MnFe3B4 (C2/m)

This crystal was modelled from MnFe3B4 (Pmm2; itself a constructed crystal) by rearranging the Mn and Fe atoms into a pattern of space group C2/m.

How was it computed?
We optimised the atoms and lattice with plane-wave r2SCAN in our DFT code, keeping the symmetry. We then ran the hybrid HSE06 (our DFT code) on the result.

Computing times, on virtual CPUs of a shared AMD EPYC server
Method | k-points | One run
r2SCAN (our DFT code) | 7×7×7 | 2.3 min on 2 CPUs
r2SCAN (VASP) | 7×7×7 | not given
r2SCAN (our DFT code, second run) | 7×7×7 | 1.8 min on 2 CPUs
HSE06 (our DFT code) | 7×7×7 | 2.9 min on 16 CPUs
HISS (our DFT code) | 7×7×7 | 2.8 min on 16 CPUs
PBEsol+DMFT (w2dynamics) | 8×8×4 | not given
One run is the wall time to compute the 16-atom cell from scratch, at fixed geometry with those k-points, plus any analysis of its bands, orbitals and charges, which differs between methods. DMFT's k-points and times are for primitive cells, which can have fewer atoms, and one run covers its bands and all the iterations of its loop.

r2SCAN tends to overstate a metal's moments. The formation energy's elemental references include antiferromagnetic fcc Mn. HSE06 tends to make a metal's bands too wide and its moments too large, so a GGA is often nearer to measurement. The density of states is a broadened average over interpolated bands, and can be 20% or more from the value at the Fermi level itself. Bulk MnFe3B4 (C2/m order) was computed with parallel spins. At its relaxed geometry under PBEsol, one antiparallel start ends about 90 meV per magnetic atom higher, and no other order was tried. That test may not hold for r2SCAN, which finds much larger moments.

What does the calculation predict?
Method | Formation energy (eV/atom) | Spin moment per atom (μB) | Volume per atom (Å³) | Density of states within 0.4 eV of E_F (states/eV per atom)
r2SCAN | −0.330 | 1.03 | 8.17 | 0.42
HSE06 | n/a | 1.21 | n/a | 0.24

It has no band gap in r2SCAN, and the states at the Fermi level are mainly Fe d. It has none in HSE06 or HISS either. PBEsol in our DFT code disagrees on the density of states within 0.4 eV of E_F, giving 0.66 states/eV per atom. Dynamical mean-field theory (PBEsol+DMFT in w2dynamics; U = 6.6 eV and J = 0.82 eV on Fe d; U = 6 eV and J = 0.76 eV on Mn d) describes the paramagnet at 600 K. Such results depend on U and J. The paramagnet is a bad metal, in which d electrons of Mn scatter too strongly to form quasiparticles, so it has no mass enhancement. It has unscreened d moments of up to 1.6 μB.

What is known of its stability?
At 0 K, the machine-learned potential MACE-MPA-0 finds no imaginary vibration in a supercell of 64 atoms.

Where are the atoms?
data_MnFe3B4
_symmetry_space_group_name_H-M 'C2/m'
_symmetry_Int_Tables_number 12
_cell_length_a 5.859
_cell_length_b 5.862
_cell_length_c 8.156
_cell_angle_alpha 90
_cell_angle_beta 111.01
_cell_angle_gamma 90
loop_
_atom_site_label
_atom_site_fract_x
_atom_site_fract_y
_atom_site_fract_z
B1 0.158 0 0.5668
B2 0.3415 0 0.4343
B3 0.4088 0.2491 0.0665
Mn1 0.1991 0 0.1481
Fe1 0.6995 0 0.1454
Fe2 0.0519 0.2499 0.354